Relaxed structures from a DFT study of these cases:
- a 2-atom Bi cluster on W(110)
- a single Bi adatom on W(110)
- a 3-atom Bi cluster on W(110)
- a 4-atom Bi cluster on W(110)
- a 5-atom Bi cluster on W(110)
- a 6-atom Bi cluster on W(110)

They can include metastable forms and reference structures, such as a clean host or a free molecule. Learned potentials proposed many of the starting structures, and made any amorphous part.

A slab (Bi3W96), relaxed in RPBE with the first 48 atoms held:
99
Lattice="11.0765 -7.8323 0 7.3843 10.443 0 0 0 25.4863" pbc="T T F"
W 7.384 -5.222 2.023
W 10.153 -5.222 2.023
W 3.692 -2.61 2.023
W 6.462 -2.61 2.023
W 9.231 -2.61 2.023
W 12 -2.61 2.023
W 0 0 2.023
W 2.769 0 2.023
W 5.538 0 2.023
W 8.307 0 2.023
W 11.076 0 2.023
W 13.846 0 2.023
W 1.846 2.61 2.023
W 4.615 2.61 2.023
W 7.384 2.61 2.023
W 10.153 2.61 2.023
W 12.923 2.61 2.023
W 15.692 2.61 2.023
W 3.693 5.222 2.023
W 6.462 5.222 2.023
W 9.231 5.222 2.023
W 12 5.222 2.023
W 5.538 7.832 2.023
W 8.307 7.832 2.023
W 9.231 -6.527 4.284
W 5.538 -3.916 4.284
W 8.307 -3.916 4.284
W 11.076 -3.916 4.284
W 1.846 -1.306 4.284
W 4.615 -1.306 4.284
W 7.384 -1.306 4.284
W 10.153 -1.306 4.284
W 12.923 -1.306 4.284
W 0.923 1.306 4.284
W 3.692 1.306 4.284
W 6.462 1.306 4.284
W 9.231 1.306 4.284
W 12 1.306 4.284
W 14.769 1.306 4.284
W 2.769 3.916 4.284
W 5.538 3.916 4.284
W 8.307 3.916 4.284
W 11.076 3.916 4.284
W 13.846 3.916 4.284
W 4.615 6.527 4.284
W 7.384 6.527 4.284
W 10.153 6.527 4.284
W 6.462 9.138 4.284
W 11.073 -7.827 6.547
W 7.39 -5.223 6.547
W 5.534 -0.007 6.547
W 16.608 0.002 6.547
W 7.389 2.617 6.547
W 12.926 2.606 6.547
W 9.238 5.233 6.53
W 12.007 5.216 6.547
W 8.3 7.837 6.548
W 11.068 7.821 6.53
W 10.156 -5.218 6.554
W 6.462 -2.612 6.554
W 9.224 -2.603 6.557
W 11.999 -2.611 6.559
W 2.768 0.001 6.555
W 8.297 0.007 6.575
W 11.067 0.003 6.557
W 13.843 -0.003 6.554
W 1.856 2.608 6.557
W 4.626 2.603 6.575
W 10.155 2.611 6.554
W 15.692 2.611 6.551
W 3.698 5.213 6.557
W 6.46 5.222 6.555
W 8.306 -3.915 8.734
W 11.077 -3.915 8.731
W 4.577 -1.357 8.733
W 10.135 -1.292 8.739
W 12.922 -1.306 8.731
W 0.924 1.304 8.733
W 11.998 1.306 8.734
W 14.77 1.308 8.732
W 17.529 1.312 8.73
W 2.789 3.902 8.738
W 11.097 3.913 8.721
W 13.855 3.91 8.73
W 16.613 3.914 8.732
W 8.344 3.969 8.732
W 4.617 6.526 8.733
W 7.373 6.546 8.722
W 10.153 6.527 8.701
W 12.933 6.509 8.721
W 9.209 9.142 8.722
W 7.392 -1.323 8.784
W 3.674 1.305 8.783
W 6.462 1.305 8.777
W 9.249 1.304 8.784
W 5.532 3.934 8.783
Bi 5.367 -0.26 11.149
Bi 7.569 2.862 11.149
Bi 6.37 1.37 13.404

A slab (Bi3W96), relaxed in PBEsol with the first 48 atoms held:
99
Lattice="10.9275 -7.7269 0 7.285 10.3025 0 0 0 25.1433" pbc="T T F"
W 7.285 -5.151 1.995
W 10.017 -5.151 1.995
W 3.643 -2.575 1.995
W 6.375 -2.575 1.995
W 9.106 -2.575 1.995
W 11.838 -2.575 1.995
W 0 0 1.995
W 2.732 0 1.995
W 5.464 0 1.995
W 8.195 0 1.995
W 10.927 0 1.995
W 13.659 0 1.995
W 1.821 2.575 1.995
W 4.553 2.575 1.995
W 7.285 2.575 1.995
W 10.017 2.575 1.995
W 12.749 2.575 1.995
W 15.481 2.575 1.995
W 3.643 5.151 1.995
W 6.375 5.151 1.995
W 9.106 5.151 1.995
W 11.838 5.151 1.995
W 5.464 7.727 1.995
W 8.195 7.727 1.995
W 9.106 -6.439 4.227
W 5.464 -3.863 4.227
W 8.195 -3.863 4.227
W 10.927 -3.863 4.227
W 1.821 -1.288 4.227
W 4.553 -1.288 4.227
W 7.285 -1.288 4.227
W 10.017 -1.288 4.227
W 12.749 -1.288 4.227
W 0.911 1.288 4.227
W 3.643 1.288 4.227
W 6.375 1.288 4.227
W 9.106 1.288 4.227
W 11.838 1.288 4.227
W 14.57 1.288 4.227
W 2.732 3.863 4.227
W 5.464 3.863 4.227
W 8.195 3.863 4.227
W 10.927 3.863 4.227
W 13.659 3.863 4.227
W 4.553 6.439 4.227
W 7.285 6.44 4.227
W 10.017 6.44 4.227
W 6.375 9.015 4.227
W 9.115 5.164 6.438
W 10.919 7.715 6.438
W 10.924 -7.721 6.456
W 7.291 -5.153 6.455
W 10.019 -5.148 6.462
W 6.375 -2.577 6.462
W 9.101 -2.568 6.466
W 11.838 -2.576 6.466
W 2.731 0.001 6.463
W 5.459 -0.007 6.451
W 8.187 0.007 6.482
W 10.918 0.003 6.466
W 13.657 -0.003 6.462
W 16.385 0.001 6.456
W 1.831 2.573 6.466
W 4.563 2.569 6.482
W 7.29 2.583 6.451
W 10.018 2.575 6.462
W 12.752 2.57 6.456
W 15.481 2.576 6.458
W 3.648 5.143 6.466
W 11.845 5.146 6.457
W 6.373 5.152 6.463
W 8.189 7.732 6.457
W 8.195 -3.862 8.616
W 10.928 -3.863 8.614
W 4.515 -1.339 8.609
W 10 -1.276 8.623
W 12.748 -1.289 8.614
W 0.911 1.287 8.616
W 6.375 1.287 8.644
W 11.837 1.288 8.616
W 14.572 1.291 8.614
W 17.293 1.294 8.612
W 2.75 3.851 8.622
W 8.232 3.916 8.609
W 10.948 3.86 8.604
W 13.668 3.858 8.612
W 16.389 3.861 8.614
W 4.554 6.438 8.616
W 10.017 6.439 8.586
W 12.759 6.421 8.604
W 7.274 6.458 8.605
W 9.085 9.019 8.606
W 7.291 -1.306 8.665
W 3.624 1.286 8.665
W 9.125 1.288 8.665
W 5.46 3.881 8.665
Bi 5.311 -0.236 10.967
Bi 7.454 2.801 10.967
Bi 6.275 1.358 13.181

A slab (Bi4W96), relaxed in r2SCAN+rVV10 with the first 48 atoms held:
100
Lattice="10.9521 -7.7443 0 7.3014 10.3257 0 0 0 25.2" pbc="T T F"
W 7.301 -5.163 2
W 10.039 -5.163 2
W 3.651 -2.581 2
W 6.389 -2.581 2
W 9.127 -2.581 2
W 11.865 -2.581 2
W 0 0 2
W 2.738 0 2
W 5.476 0 2
W 8.214 0 2
W 10.952 0 2
W 13.69 0 2
W 1.825 2.581 2
W 4.563 2.581 2
W 7.301 2.581 2
W 10.039 2.581 2
W 12.778 2.581 2
W 15.516 2.581 2
W 3.651 5.163 2
W 6.389 5.163 2
W 9.127 5.163 2
W 11.865 5.163 2
W 5.476 7.744 2
W 8.214 7.744 2
W 9.127 -6.454 4.236
W 5.476 -3.872 4.236
W 8.214 -3.872 4.236
W 10.952 -3.872 4.236
W 1.825 -1.291 4.236
W 4.563 -1.291 4.236
W 7.301 -1.291 4.236
W 10.039 -1.291 4.236
W 12.778 -1.291 4.236
W 0.913 1.291 4.236
W 3.651 1.291 4.236
W 6.389 1.291 4.236
W 9.127 1.291 4.236
W 11.865 1.291 4.236
W 14.603 1.291 4.236
W 2.738 3.872 4.236
W 5.476 3.872 4.236
W 8.214 3.872 4.236
W 10.952 3.872 4.236
W 13.69 3.872 4.236
W 4.563 6.454 4.236
W 7.301 6.454 4.236
W 10.039 6.454 4.236
W 6.389 9.035 4.236
W 10.027 -5.18 6.447
W 12.79 2.598 6.447
W 12.766 -5.165 6.473
W 6.379 -2.595 6.452
W 9.123 -2.589 6.483
W 11.869 -2.569 6.504
W 14.592 -2.583 6.501
W 0.007 -0.005 6.473
W 2.741 -0.001 6.475
W 5.483 -0.003 6.482
W 8.225 0.002 6.501
W 10.948 -0.012 6.504
W 13.694 0.007 6.483
W 4.56 2.584 6.494
W 7.305 2.579 6.494
W 10.051 2.583 6.473
W 15.52 2.582 6.47
W 6.382 5.166 6.482
W 9.124 5.164 6.475
W 11.858 5.167 6.473
W 14.599 5.162 6.47
W 8.218 7.744 6.475
W 10.948 7.744 6.475
W 5.486 7.758 6.452
W 9.138 -6.452 8.62
W 5.472 -3.862 8.625
W 8.203 -3.884 8.628
W 10.903 -3.927 8.638
W 7.273 -1.368 8.646
W 1.832 -1.293 8.642
W 4.556 -1.286 8.64
W 15.544 -1.213 8.646
W 0.925 1.279 8.629
W 3.66 1.28 8.639
W 11.914 1.345 8.638
W 14.614 1.303 8.628
W 8.205 3.882 8.639
W 10.94 3.883 8.628
W 13.679 3.87 8.62
W 7.308 6.449 8.64
W 10.033 6.456 8.642
W 6.393 9.025 8.625
W 6.381 1.31 8.687
W 9.162 1.349 8.713
W 2.703 3.813 8.713
W 5.484 3.853 8.687
W 10.007 -1.333 8.758
W 12.81 -1.249 8.758
Bi 7.902 -0.019 10.995
Bi 3.963 5.182 10.995
Bi 11.694 -2.913 11.075
Bi 11.123 0.332 11.075

A slab (Bi4W96), relaxed in r2SCAN+rVV10 with the first 48 atoms held:
100
Lattice="10.9521 -7.7443 0 7.3014 10.3257 0 0 0 25.2" pbc="T T F"
W 7.301 -5.163 2
W 10.039 -5.163 2
W 3.651 -2.581 2
W 6.389 -2.581 2
W 9.127 -2.581 2
W 11.865 -2.581 2
W 0 0 2
W 2.738 0 2
W 5.476 0 2
W 8.214 0 2
W 10.952 0 2
W 13.69 0 2
W 1.825 2.581 2
W 4.563 2.581 2
W 7.301 2.581 2
W 10.039 2.581 2
W 12.778 2.581 2
W 15.516 2.581 2
W 3.651 5.163 2
W 6.389 5.163 2
W 9.127 5.163 2
W 11.865 5.163 2
W 5.476 7.744 2
W 8.214 7.744 2
W 9.127 -6.454 4.236
W 5.476 -3.872 4.236
W 8.214 -3.872 4.236
W 10.952 -3.872 4.236
W 1.825 -1.291 4.236
W 4.563 -1.291 4.236
W 7.301 -1.291 4.236
W 10.039 -1.291 4.236
W 12.778 -1.291 4.236
W 0.913 1.291 4.236
W 3.651 1.291 4.236
W 6.389 1.291 4.236
W 9.127 1.291 4.236
W 11.865 1.291 4.236
W 14.603 1.291 4.236
W 2.738 3.872 4.236
W 5.476 3.872 4.236
W 8.214 3.872 4.236
W 10.952 3.872 4.236
W 13.69 3.872 4.236
W 4.563 6.454 4.236
W 7.301 6.454 4.236
W 10.039 6.454 4.236
W 6.389 9.035 4.236
W 9.144 5.177 6.439
W 8.197 7.74 6.447
W 7.306 -5.165 6.48
W 10.049 -5.165 6.48
W 6.374 -2.589 6.458
W 9.121 -2.578 6.494
W 11.865 -2.585 6.485
W 2.733 -0.005 6.466
W 5.467 -0.002 6.496
W 8.208 0.008 6.501
W 10.942 0.004 6.495
W 13.685 0 6.47
W 16.419 0.003 6.473
W 1.833 2.572 6.496
W 4.576 2.585 6.488
W 7.301 2.569 6.494
W 10.043 2.591 6.468
W 12.782 2.582 6.475
W 15.514 2.583 6.471
W 18.25 2.58 6.481
W 3.657 5.162 6.488
W 6.4 5.161 6.464
W 11.876 5.16 6.469
W 10.946 7.745 6.474
W 9.141 -6.455 8.634
W 5.482 -3.87 8.621
W 8.225 -3.877 8.642
W 10.972 -3.878 8.643
W 12.772 -1.281 8.638
W 15.514 -1.283 8.638
W 11.867 1.292 8.641
W 14.592 1.295 8.636
W 17.317 1.3 8.642
W 8.267 3.927 8.623
W 10.977 3.86 8.626
W 13.703 3.865 8.643
W 10.037 6.439 8.608
W 7.289 6.47 8.607
W 9.066 8.972 8.629
W 11.848 -6.463 8.704
W 13.692 -3.839 8.685
W 4.538 -1.319 8.688
W 7.225 -1.335 8.655
W 10.057 -1.289 8.691
W 3.662 1.28 8.67
W 9.173 1.339 8.712
W 5.519 3.934 8.69
W 6.364 1.255 8.759
Bi 8.282 -0.261 10.998
Bi 2.698 -0.236 10.969
Bi 4.287 2.761 11.04
Bi 7.522 2.911 11.066

A slab (Bi4W96), relaxed in RPBE with the first 48 atoms held:
100
Lattice="11.0765 -7.8323 0 7.3843 10.443 0 0 0 25.4863" pbc="T T F"
W 7.384 -5.222 2.023
W 10.153 -5.222 2.023
W 3.692 -2.61 2.023
W 6.462 -2.61 2.023
W 9.231 -2.61 2.023
W 12 -2.61 2.023
W 0 0 2.023
W 2.769 0 2.023
W 5.538 0 2.023
W 8.307 0 2.023
W 11.076 0 2.023
W 13.846 0 2.023
W 1.846 2.61 2.023
W 4.615 2.61 2.023
W 7.384 2.61 2.023
W 10.153 2.61 2.023
W 12.923 2.61 2.023
W 15.692 2.61 2.023
W 3.693 5.222 2.023
W 6.462 5.222 2.023
W 9.231 5.222 2.023
W 12 5.222 2.023
W 5.538 7.832 2.023
W 8.307 7.832 2.023
W 9.231 -6.527 4.284
W 5.538 -3.916 4.284
W 8.307 -3.916 4.284
W 11.076 -3.916 4.284
W 1.846 -1.306 4.284
W 4.615 -1.306 4.284
W 7.384 -1.306 4.284
W 10.153 -1.306 4.284
W 12.923 -1.306 4.284
W 0.923 1.306 4.284
W 3.692 1.306 4.284
W 6.462 1.306 4.284
W 9.231 1.306 4.284
W 12 1.306 4.284
W 14.769 1.306 4.284
W 2.769 3.916 4.284
W 5.538 3.916 4.284
W 8.307 3.916 4.284
W 11.076 3.916 4.284
W 13.846 3.916 4.284
W 4.615 6.527 4.284
W 7.384 6.527 4.284
W 10.153 6.527 4.284
W 6.462 9.138 4.284
W 10.141 -5.238 6.518
W 12.91 -5.222 6.545
W 6.452 -2.624 6.523
W 0.007 -0.004 6.546
W 2.772 0 6.548
W 10.166 2.612 6.545
W 12.935 2.628 6.518
W 15.696 2.611 6.543
W 9.227 5.222 6.547
W 11.992 5.226 6.546
W 14.765 5.221 6.542
W 5.548 7.846 6.523
W 8.311 7.832 6.548
W 11.072 7.833 6.548
W 9.226 -2.618 6.558
W 12.003 -2.598 6.579
W 14.756 -2.612 6.576
W 5.546 -0.003 6.556
W 8.32 0.001 6.576
W 11.073 -0.013 6.579
W 13.85 0.007 6.558
W 4.611 2.613 6.569
W 7.389 2.608 6.569
W 6.453 5.225 6.556
W 9.241 -6.526 8.709
W 11.027 -3.971 8.734
W 5.534 -3.905 8.714
W 8.295 -3.93 8.72
W 7.356 -1.383 8.742
W 1.853 -1.307 8.733
W 4.608 -1.302 8.73
W 15.72 -1.227 8.741
W 0.934 1.294 8.719
W 3.699 1.294 8.732
W 14.781 1.319 8.72
W 12.049 1.36 8.734
W 8.3 3.928 8.732
W 11.065 3.928 8.719
W 13.836 3.915 8.709
W 7.392 6.524 8.73
W 10.147 6.529 8.732
W 6.465 9.127 8.714
W 6.451 1.327 8.781
W 9.264 1.366 8.808
W 2.736 3.856 8.808
W 5.549 3.895 8.781
W 10.12 -1.348 8.854
W 12.956 -1.263 8.854
Bi 7.975 -0.012 11.134
Bi 4.025 5.234 11.133
Bi 11.829 -2.957 11.215
Bi 11.246 0.346 11.214

A slab (Bi4W96), relaxed in PBEsol with the first 48 atoms held:
100
Lattice="10.9275 -7.7269 0 7.285 10.3025 0 0 0 25.1433" pbc="T T F"
W 7.285 -5.151 1.995
W 10.017 -5.151 1.995
W 3.643 -2.575 1.995
W 6.375 -2.575 1.995
W 9.106 -2.575 1.995
W 11.838 -2.575 1.995
W 0 0 1.995
W 2.732 0 1.995
W 5.464 0 1.995
W 8.195 0 1.995
W 10.927 0 1.995
W 13.659 0 1.995
W 1.821 2.575 1.995
W 4.553 2.575 1.995
W 7.285 2.575 1.995
W 10.017 2.575 1.995
W 12.749 2.575 1.995
W 15.481 2.575 1.995
W 3.643 5.151 1.995
W 6.375 5.151 1.995
W 9.106 5.151 1.995
W 11.838 5.151 1.995
W 5.464 7.727 1.995
W 8.195 7.727 1.995
W 9.106 -6.439 4.227
W 5.464 -3.863 4.227
W 8.195 -3.863 4.227
W 10.927 -3.863 4.227
W 1.821 -1.288 4.227
W 4.553 -1.288 4.227
W 7.285 -1.288 4.227
W 10.017 -1.288 4.227
W 12.749 -1.288 4.227
W 0.911 1.288 4.227
W 3.643 1.288 4.227
W 6.375 1.288 4.227
W 9.106 1.288 4.227
W 11.838 1.288 4.227
W 14.57 1.288 4.227
W 2.732 3.863 4.227
W 5.464 3.863 4.227
W 8.195 3.863 4.227
W 10.927 3.863 4.227
W 13.659 3.863 4.227
W 4.553 6.439 4.227
W 7.285 6.44 4.227
W 10.017 6.44 4.227
W 6.375 9.015 4.227
W 10.005 -5.167 6.427
W 6.365 -2.589 6.431
W 12.761 2.592 6.427
W 5.473 7.74 6.431
W 12.737 -5.153 6.453
W 9.102 -2.583 6.465
W 11.842 -2.563 6.485
W 14.558 -2.577 6.482
W 0.007 -0.004 6.456
W 2.735 0 6.457
W 5.471 -0.003 6.465
W 8.207 0.002 6.482
W 10.924 -0.012 6.485
W 13.664 0.007 6.465
W 4.549 2.578 6.479
W 7.289 2.574 6.479
W 10.029 2.578 6.453
W 15.485 2.576 6.453
W 6.367 5.154 6.465
W 9.103 5.151 6.457
W 11.831 5.155 6.456
W 14.566 5.151 6.453
W 8.199 7.726 6.457
W 10.924 7.728 6.457
W 9.116 -6.438 8.593
W 5.46 -3.853 8.599
W 8.183 -3.878 8.606
W 10.876 -3.919 8.611
W 7.254 -1.366 8.617
W 1.827 -1.29 8.615
W 4.544 -1.285 8.614
W 15.511 -1.21 8.617
W 0.922 1.275 8.605
W 3.649 1.275 8.618
W 11.889 1.344 8.611
W 14.583 1.303 8.606
W 8.189 3.876 8.618
W 10.916 3.876 8.605
W 13.65 3.862 8.593
W 7.294 6.436 8.614
W 10.011 6.441 8.615
W 6.378 9.004 8.599
W 9.983 -1.328 8.727
W 12.783 -1.247 8.727
W 6.363 1.306 8.664
W 9.14 1.348 8.682
W 2.698 3.803 8.682
W 5.475 3.845 8.665
Bi 11.681 -2.895 11.04
Bi 7.883 -0.006 10.961
Bi 11.085 0.319 11.04
Bi 3.955 5.157 10.961

A slab (Bi5W96), relaxed in r2SCAN+rVV10 with the first 48 atoms held:
101
Lattice="10.9521 -7.7443 0 7.3014 10.3257 0 0 0 25.2" pbc="T T F"
W 7.301 -5.163 2
W 10.039 -5.163 2
W 3.651 -2.581 2
W 6.389 -2.581 2
W 9.127 -2.581 2
W 11.865 -2.581 2
W 0 0 2
W 2.738 0 2
W 5.476 0 2
W 8.214 0 2
W 10.952 0 2
W 13.69 0 2
W 1.825 2.581 2
W 4.563 2.581 2
W 7.301 2.581 2
W 10.039 2.581 2
W 12.778 2.581 2
W 15.516 2.581 2
W 3.651 5.163 2
W 6.389 5.163 2
W 9.127 5.163 2
W 11.865 5.163 2
W 5.476 7.744 2
W 8.214 7.744 2
W 9.127 -6.454 4.236
W 5.476 -3.872 4.236
W 8.214 -3.872 4.236
W 10.952 -3.872 4.236
W 1.825 -1.291 4.236
W 4.563 -1.291 4.236
W 7.301 -1.291 4.236
W 10.039 -1.291 4.236
W 12.778 -1.291 4.236
W 0.913 1.291 4.236
W 3.651 1.291 4.236
W 6.389 1.291 4.236
W 9.127 1.291 4.236
W 11.865 1.291 4.236
W 14.603 1.291 4.236
W 2.738 3.872 4.236
W 5.476 3.872 4.236
W 8.214 3.872 4.236
W 10.952 3.872 4.236
W 13.69 3.872 4.236
W 4.563 6.454 4.236
W 7.301 6.454 4.236
W 10.039 6.454 4.236
W 6.389 9.035 4.236
W 14.608 -2.565 6.45
W 12.786 2.598 6.443
W 15.51 2.566 6.446
W 10.941 7.731 6.45
W 7.311 -5.167 6.479
W 10.047 -5.16 6.495
W 12.773 -5.166 6.496
W 6.377 -2.591 6.471
W 9.117 -2.584 6.498
W 11.864 -2.576 6.483
W 2.731 0 6.491
W 5.481 0.003 6.506
W 8.214 -0.002 6.518
W 10.942 0 6.494
W 13.682 0.007 6.475
W 4.571 2.584 6.494
W 7.32 2.575 6.482
W 10.054 2.59 6.464
W 18.244 2.579 6.467
W 6.393 5.161 6.476
W 9.123 5.162 6.47
W 11.864 5.165 6.468
W 5.479 7.739 6.468
W 8.209 7.741 6.473
W 13.723 -3.803 8.643
W 4.512 -1.361 8.644
W 15.502 -1.294 8.618
W 14.619 1.29 8.618
W 11.904 1.374 8.638
W 16.395 3.795 8.642
W 5.495 3.877 8.634
W 8.216 3.875 8.633
W 10.947 3.891 8.62
W 13.681 3.867 8.618
W 7.301 6.45 8.646
W 12.789 6.435 8.623
W 10.036 6.466 8.621
W 6.397 9.019 8.623
W 9.106 9.03 8.635
W 8.208 -3.875 8.68
W 10.995 -3.817 8.711
W 7.258 -1.369 8.718
W 10.005 -1.336 8.723
W 12.782 -1.288 8.662
W 0.878 1.226 8.706
W 3.645 1.299 8.723
W 6.421 1.349 8.723
W 9.173 1.36 8.718
Bi 9.802 -5.206 10.974
Bi 11.407 -0.019 10.979
Bi 4.988 0.067 11.006
Bi 2.12 2.573 10.998
Bi 8.204 -0.001 11.053

A slab (Bi5W96), relaxed in r2SCAN+rVV10 with the first 48 atoms held:
101
Lattice="10.9521 -7.7443 0 7.3014 10.3257 0 0 0 25.2" pbc="T T F"
W 7.301 -5.163 2
W 10.039 -5.163 2
W 3.651 -2.581 2
W 6.389 -2.581 2
W 9.127 -2.581 2
W 11.865 -2.581 2
W 0 0 2
W 2.738 0 2
W 5.476 0 2
W 8.214 0 2
W 10.952 0 2
W 13.69 0 2
W 1.825 2.581 2
W 4.563 2.581 2
W 7.301 2.581 2
W 10.039 2.581 2
W 12.778 2.581 2
W 15.516 2.581 2
W 3.651 5.163 2
W 6.389 5.163 2
W 9.127 5.163 2
W 11.865 5.163 2
W 5.476 7.744 2
W 8.214 7.744 2
W 9.127 -6.454 4.236
W 5.476 -3.872 4.236
W 8.214 -3.872 4.236
W 10.952 -3.872 4.236
W 1.825 -1.291 4.236
W 4.563 -1.291 4.236
W 7.301 -1.291 4.236
W 10.039 -1.291 4.236
W 12.778 -1.291 4.236
W 0.913 1.291 4.236
W 3.651 1.291 4.236
W 6.389 1.291 4.236
W 9.127 1.291 4.236
W 11.865 1.291 4.236
W 14.603 1.291 4.236
W 2.738 3.872 4.236
W 5.476 3.872 4.236
W 8.214 3.872 4.236
W 10.952 3.872 4.236
W 13.69 3.872 4.236
W 4.563 6.454 4.236
W 7.301 6.454 4.236
W 10.039 6.454 4.236
W 6.389 9.035 4.236
W 14.61 -2.565 6.441
W 10.938 -0.014 6.447
W 6.391 5.148 6.446
W 7.315 -5.156 6.473
W 10.06 -5.158 6.465
W 6.378 -2.576 6.481
W 9.127 -2.583 6.478
W 11.87 -2.587 6.478
W 2.74 0.01 6.485
W 5.469 0.006 6.485
W 8.21 -0.004 6.474
W 13.673 0.004 6.465
W 16.416 0.002 6.485
W 1.828 2.577 6.49
W 4.564 2.59 6.462
W 7.311 2.575 6.469
W 10.048 2.577 6.482
W 12.785 2.591 6.497
W 15.511 2.578 6.5
W 9.133 5.156 6.487
W 11.87 5.165 6.498
W 8.204 7.734 6.468
W 10.938 7.747 6.494
W 7.304 10.318 6.484
W 8.219 -3.868 8.626
W 5.449 -3.843 8.643
W 7.294 -1.28 8.637
W 10.053 -1.289 8.622
W 12.771 -1.287 8.624
W 15.495 -1.3 8.608
W 11.82 1.223 8.64
W 6.399 1.292 8.637
W 9.12 1.288 8.642
W 2.799 3.932 8.638
W 5.506 3.869 8.596
W 8.249 3.851 8.64
W 7.26 6.386 8.63
W 9.164 -6.405 8.652
W 10.936 -3.884 8.674
W 4.589 -1.27 8.688
W 0.894 1.248 8.718
W 14.553 1.234 8.717
W 17.308 1.259 8.723
W 3.697 1.355 8.698
W 10.954 3.896 8.685
W 13.739 3.944 8.717
W 10.045 6.437 8.7
W 9.103 9.036 8.662
Bi 12.77 -4.894 10.991
Bi 2.944 -0.176 11.036
Bi 12.573 2.539 10.977
Bi 15.844 2.534 11.008
Bi 7.887 7.719 10.984

A slab (Bi5W96), relaxed in RPBE with the first 48 atoms held:
101
Lattice="11.0765 -7.8323 0 7.3843 10.443 0 0 0 25.4863" pbc="T T F"
W 7.384 -5.222 2.023
W 10.153 -5.222 2.023
W 3.692 -2.61 2.023
W 6.462 -2.61 2.023
W 9.231 -2.61 2.023
W 12 -2.61 2.023
W 0 0 2.023
W 2.769 0 2.023
W 5.538 0 2.023
W 8.307 0 2.023
W 11.076 0 2.023
W 13.846 0 2.023
W 1.846 2.61 2.023
W 4.615 2.61 2.023
W 7.384 2.61 2.023
W 10.153 2.61 2.023
W 12.923 2.61 2.023
W 15.692 2.61 2.023
W 3.693 5.222 2.023
W 6.462 5.222 2.023
W 9.231 5.222 2.023
W 12 5.222 2.023
W 5.538 7.832 2.023
W 8.307 7.832 2.023
W 9.231 -6.527 4.284
W 5.538 -3.916 4.284
W 8.307 -3.916 4.284
W 11.076 -3.916 4.284
W 1.846 -1.306 4.284
W 4.615 -1.306 4.284
W 7.384 -1.306 4.284
W 10.153 -1.306 4.284
W 12.923 -1.306 4.284
W 0.923 1.306 4.284
W 3.692 1.306 4.284
W 6.462 1.306 4.284
W 9.231 1.306 4.284
W 12 1.306 4.284
W 14.769 1.306 4.284
W 2.769 3.916 4.284
W 5.538 3.916 4.284
W 8.307 3.916 4.284
W 11.076 3.916 4.284
W 13.846 3.916 4.284
W 4.615 6.527 4.284
W 7.384 6.527 4.284
W 10.153 6.527 4.284
W 6.462 9.138 4.284
W 6.45 -2.621 6.543
W 14.772 -2.593 6.522
W 13.836 0.007 6.548
W 10.169 2.618 6.535
W 12.932 2.628 6.513
W 15.686 2.595 6.515
W 18.45 2.609 6.539
W 6.465 5.219 6.548
W 9.226 5.221 6.543
W 11.999 5.224 6.541
W 5.541 7.827 6.541
W 8.303 7.83 6.545
W 11.066 7.819 6.521
W 7.396 -5.225 6.552
W 10.162 -5.218 6.57
W 12.919 -5.224 6.572
W 9.22 -2.613 6.573
W 11.999 -2.605 6.557
W 2.762 0.001 6.567
W 5.543 0.004 6.582
W 8.307 -0.002 6.594
W 11.066 -0.001 6.568
W 4.623 2.613 6.569
W 7.405 2.603 6.555
W 13.879 -3.846 8.739
W 4.564 -1.377 8.738
W 15.678 -1.308 8.709
W 14.785 1.307 8.707
W 12.039 1.39 8.731
W 16.581 3.837 8.735
W 5.559 3.923 8.726
W 8.311 3.919 8.725
W 11.071 3.935 8.71
W 13.836 3.91 8.708
W 7.384 6.523 8.735
W 10.15 6.538 8.71
W 12.934 6.509 8.714
W 6.469 9.122 8.714
W 9.208 9.131 8.727
W 8.299 -3.92 8.776
W 11.117 -3.861 8.809
W 7.342 -1.386 8.813
W 10.122 -1.35 8.822
W 12.929 -1.302 8.758
W 0.888 1.239 8.802
W 3.687 1.313 8.82
W 6.493 1.364 8.818
W 9.277 1.377 8.812
Bi 9.904 -5.28 11.111
Bi 11.551 -0.009 11.117
Bi 5.03 0.069 11.146
Bi 2.151 2.6 11.136
Bi 8.295 0.004 11.187
